Relaxed structures: Ag(001) on TaN-ended TaN(0001) (ε-TaN structure)

The metal film is strained to fit the substrate, and the learned potential PET-MAD placed it. DFT then relaxed the substrate's upper half and the film's two nearest planes, with the rest of the film rigid.

The substrate's slab alone (45 N and 45 Ta atoms), relaxed in r2SCAN+rVV10:
90
Lattice="7.7835 4.4938 0 -10.378 8.9876 0 0 0 27.0233" pbc="T T F"
Ta 2.595 1.499 5.5
Ta -0.002 2.997 5.5
Ta 5.187 2.997 5.5
Ta -5.189 5.993 5.5
Ta 0 5.993 5.5
Ta 5.189 5.993 5.5
Ta -7.786 7.49 5.5
Ta -2.597 7.49 5.5
Ta 2.592 7.49 5.5
Ta -2.594 10.487 5.5
Ta 0 0.001 6.877
N -1.014 1.757 6.923
N 1.579 2.737 6.92
Ta -2.595 4.495 6.877
N -0.566 4.495 6.921
Ta 2.594 4.495 6.877
N 4.623 4.495 6.921
N -3.609 6.251 6.923
N 1.58 6.251 6.923
N -6.204 7.231 6.92
N -1.015 7.231 6.92
N 4.174 7.231 6.92
N -8.35 8.988 6.921
Ta -5.189 8.988 6.877
N -3.161 8.988 6.921
Ta 0 8.988 6.877
N 2.028 8.988 6.921
N -6.204 10.745 6.923
N -1.014 10.745 6.923
N -3.61 11.725 6.92
Ta 2.595 1.498 8.369
Ta 0 2.996 8.369
Ta 5.189 2.996 8.369
Ta -5.189 5.992 8.369
Ta 0 5.992 8.369
Ta 5.189 5.992 8.369
Ta -7.784 7.49 8.369
Ta -2.595 7.49 8.369
Ta 2.594 7.49 8.369
Ta -2.595 10.486 8.369
Ta -2.596 4.493 9.749
Ta 2.593 4.493 9.749
Ta 7.782 4.494 9.749
Ta -5.19 8.987 9.749
Ta -0.001 8.987 9.749
N -1.015 1.756 9.811
N 1.579 2.736 9.812
N -0.567 4.493 9.812
N 4.622 4.493 9.812
N -3.609 6.25 9.811
N 1.58 6.25 9.811
N -6.204 7.23 9.812
N -1.015 7.23 9.812
N 4.174 7.23 9.812
N -8.351 8.987 9.812
N -3.162 8.987 9.812
N 2.027 8.987 9.812
N -6.204 10.743 9.811
N -1.015 10.743 9.811
N -3.61 11.724 9.812
Ta 2.592 1.497 11.384
Ta -0.002 2.995 11.384
Ta 5.187 2.995 11.384
Ta -5.192 5.991 11.384
Ta -0.003 5.991 11.384
Ta 5.186 5.991 11.384
Ta -7.786 7.489 11.384
Ta -2.597 7.489 11.384
Ta 2.592 7.489 11.384
Ta -2.597 10.484 11.384
N -0.968 1.67 12.567
N 1.627 2.821 12.568
Ta -2.598 4.493 12.565
N -0.669 4.492 12.567
Ta 2.591 4.493 12.565
N 4.52 4.492 12.567
Ta 7.78 4.493 12.565
N -3.563 6.164 12.567
N 1.627 6.164 12.567
N -6.156 7.315 12.568
N -0.967 7.315 12.568
N 4.222 7.315 12.568
N -8.452 8.986 12.567
Ta -5.192 8.987 12.565
N -3.263 8.986 12.567
Ta -0.003 8.987 12.565
N 1.926 8.986 12.567
N -6.157 10.658 12.567
N -0.968 10.658 12.567
N -3.562 11.809 12.568

The strained film alone (60 Ag atoms), relaxed in r2SCAN+rVV10:
60
Lattice="7.7835 4.4938 0 -10.378 8.9876 0 0 0 27.0233" pbc="T T F"
Ag 2.429 1.444 14.656
Ag 0.353 3.242 14.656
Ag 4.331 3.542 14.656
Ag -1.722 5.039 14.656
Ag 2.256 5.339 14.656
Ag 6.234 5.639 14.656
Ag -3.798 6.837 14.656
Ag 0.18 7.137 14.656
Ag 4.159 7.436 14.656
Ag -5.874 8.635 14.656
Ag -1.895 8.934 14.656
Ag 2.083 9.234 14.656
Ag -3.971 10.732 14.656
Ag 0.007 11.031 14.656
Ag -2.068 12.829 14.656
Ag 0.44 1.294 16.786
Ag -1.636 3.092 16.786
Ag 2.342 3.392 16.786
Ag 6.321 3.691 16.786
Ag -3.712 4.889 16.786
Ag 0.267 5.189 16.786
Ag 4.245 5.489 16.786
Ag -5.787 6.687 16.786
Ag -1.809 6.987 16.786
Ag 2.169 7.286 16.786
Ag -7.863 8.485 16.786
Ag -3.884 8.784 16.786
Ag 0.094 9.084 16.786
Ag -5.96 10.582 16.786
Ag -1.982 10.881 16.786
Ag 2.43 1.444 18.958
Ag 0.354 3.241 18.958
Ag 4.333 3.541 18.958
Ag -1.721 5.039 18.958
Ag 2.257 5.339 18.958
Ag 6.235 5.638 18.958
Ag -3.797 6.837 18.958
Ag 0.181 7.136 18.958
Ag 4.16 7.436 18.958
Ag -5.872 8.634 18.958
Ag -1.894 8.934 18.958
Ag 2.084 9.233 18.958
Ag -3.97 10.731 18.958
Ag 0.009 11.031 18.958
Ag -2.067 12.828 18.958
Ag 0.441 1.294 20.996
Ag -1.635 3.092 20.996
Ag 2.344 3.391 20.996
Ag 6.322 3.691 20.996
Ag -3.71 4.889 20.996
Ag 0.268 5.189 20.996
Ag 4.246 5.488 20.996
Ag -5.786 6.687 20.996
Ag -1.808 6.986 20.996
Ag 2.171 7.286 20.996
Ag -7.862 8.484 20.996
Ag -3.883 8.784 20.996
Ag 0.095 9.084 20.996
Ag -5.959 10.581 20.996
Ag -1.981 10.881 20.996
